Relaxed structures from a DFT study of the gas-phase ligand exchange Al(CH3CH(CH3)O)(CH3)2 + BH3 → AlH(CH3)2 + BH2OCH(CH3)2

They can include metastable forms and fragments. Learned potentials proposed many of the starting structures.

A free molecule (1 B, 3 C, 9 H and 1 O atoms, singlet), relaxed in ωB97X-D3(BJ):
14
pbc="F F F"
B -0.899 -0.27 2.046
H -0.081 -1.074 2.423
H -1.805 0.099 2.742
O -0.82 0.252 0.812
C 0.225 -0.113 -0.108
H 0.889 -0.837 0.397
C -0.416 -0.771 -1.322
H -1.112 -0.072 -1.812
H -0.977 -1.67 -1.027
H 0.356 -1.065 -2.051
C 1.011 1.142 -0.458
H 1.451 1.59 0.446
H 1.826 0.902 -1.159
H 0.351 1.887 -0.929

An intermediate (1 Al, 1 B, 5 C, 16 H and 1 O atoms, singlet), relaxed in ωB97X-D3(BJ):
24
pbc="F F F"
Al 1.24 0.799 0.019
C 1.605 0.658 1.927
H 0.684 0.706 2.53
H 2.124 -0.283 2.18
H 2.261 1.478 2.267
C 2.548 0.668 -1.412
H 2.097 0.875 -2.396
H 3.384 1.374 -1.271
H 2.988 -0.343 -1.456
C -2.554 -0.901 -0.572
H -3.077 0.066 -0.614
H -2.358 -1.238 -1.601
H -3.214 -1.631 -0.079
C -1.249 -0.772 0.198
H -1.456 -0.409 1.22
C -0.458 -2.069 0.258
H 0.476 -1.938 0.829
H -1.046 -2.854 0.757
H -0.207 -2.413 -0.758
O -0.423 0.216 -0.448
B -0.854 1.701 -0.415
H -1.507 1.939 0.574
H -1.291 2.077 -1.471
H 0.288 2.293 -0.264

The reactants' complex (1 Al, 1 B, 5 C, 16 H and 1 O atoms, singlet), relaxed in ωB97X-D3(BJ):
24
pbc="F F F"
Al -0.718 0.988 -0.162
C -1.044 2.885 0.011
H -0.102 3.457 -0.044
H -1.504 3.12 0.985
H -1.714 3.265 -0.778
C -0.176 0.655 -2.232
H 0.23 0.001 -3.015
H 0.741 0.849 -1.623
H -0.462 1.61 -2.694
C 0.852 -1.364 2.721
H 1.701 -0.72 3.003
H 1.113 -2.41 2.95
H -0.015 -1.078 3.335
C 0.533 -1.194 1.24
H -0.317 -1.855 0.983
C 1.716 -1.568 0.352
H 2.034 -2.607 0.534
H 2.57 -0.902 0.559
H 1.449 -1.479 -0.713
O 0.159 0.153 1.01
B -1.48 -0.305 -1.73
H -2.14 0.186 -0.735
H -1.109 -1.394 -1.365
H -2.316 -0.293 -2.591
